Crystal record: CaSbO3 (R-3)

CaSbO3 was derived from SrBiO3 (R-3; itself a constructed crystal) by replacing Sr by Ca, then replacing Bi by Sb.

How was it computed?
Structure relaxed by r2SCAN in the program VASP. Also run on that structure: the hybrid HSE06 (VASP). Relaxed separately: PBEsol (VASP).

Computing times, on virtual CPUs of a shared Intel Xeon server
Method | k-points | One run
r2SCAN (VASP) | 5×5×5 | 2.8 min on 1 CPU
PBEsol (VASP) | 5×5×5 | 67 s on 1 CPU
r2SCAN+D3(BJ) (VASP) | 5×5×5 | 3.6 min on 1 CPU
HLE17 (VASP) | 5×5×5 | 5 min on 1 CPU
Hartree-Fock (VASP) | 3×3×3 | 2.7 min on 8 CPUs
HSE06 (VASP) | 3×3×3 | 3.5 min on 8 CPUs
HSE06+BSE (VASP) | 6×6×6 | 20 min on 16 CPUs
One run is the wall time to compute the 10-atom cell from scratch, at fixed geometry with those k-points, plus any analysis of its bands, orbitals and charges, which differs between methods. Semilocal runs correct the energies, forces and stresses of HSE06 (VASP) for a coarse k-mesh, and a single run's time leaves them out. The time of a method with +BSE in its name includes its semilocal bands and screening, but not the run whose gap it borrows.

Spin-orbit coupling is left out of the properties listed below, though the crystal holds Sb. Optical values are for the mean permittivity over polarisations, from direct transitions, broadened by 0.1 eV or more, and lack excitons, local fields and phonons. They have a k-mesh of their own (8×8×8), which can leave them a few per cent off. For HSE06 they come from the transitions of r2SCAN, all moved by the difference between the direct gaps, which can jump by a few tenths of an eV where that gap changes its k-point or its bands. The onset of absorption is not the band gap. In tests on known crystals, it was typically 23% too low in PBEsol and 8% too low in r2SCAN, but 9% too high with the hybrid HSE06. The HSE06 k-mesh is coarse, which can put its gap about 0.05 eV off.

Where are the atoms?
The crystal is trigonal (R-3). Its primitive cell in POSCAR format:
CaSbO3
1.0
2.9102 1.6802 4.6518
-2.9102 1.6802 4.6518
0 -3.3604 4.6518
O Ca Sb
6 2 2
Direct
0.788 0.1288 0.3377
0.212 0.8712 0.6623
0.3377 0.788 0.1288
0.6623 0.212 0.8712
0.1288 0.3377 0.788
0.8712 0.6623 0.212
0.2295 0.2295 0.2295
0.7705 0.7705 0.7705
0 0 0
0.5 0.5 0.5

What does the calculation predict?
Property | r2SCAN | HSE06 | PBEsol
Band gap (eV) | 1.93 | 2.54 | 1.51
Formation energy (eV/atom) | −2.236 | n/a | −2.139
Volume per atom (Å³) | 13.65 | n/a | 13.63
Onset of strong absorption (10 per μm), in eV | 2.48 | 3.13 | 2.02

In r2SCAN the gap is indirect; the valence edge is mainly O p and Sb s; the conduction edge is mainly Sb s, O p and Sb p. Hartree-Fock typically makes a semiconductor's gap 5.9 eV too wide. Hartree-Fock in the program VASP disagrees on the band gap, giving 8.91 eV. Excitons were added by the Bethe-Salpeter equation (HSE06+BSE, in VASP), on r2SCAN bands moved rigidly to the gap of HSE06. The equation's k-mesh and limited bands can put its refractive index 5% off, or 10% near the absorption edge. HSE06's gap is often 1 to 3 eV too narrow in a wide-gap crystal, and about 1 eV in a thin film, which puts the excitons too low by as much, and an index up to 15% too high. In HSE06+BSE, the mean refractive index at 589 nm is 2.67.

What is known of its stability?
At 0 K, PBEsol finds no imaginary vibration at the zone centre, though the machine-learned potential SevenNet-l3i5+D3(BJ) finds it unstable, with imaginary vibration in a supercell of 80 atoms (down to 45i cm⁻¹).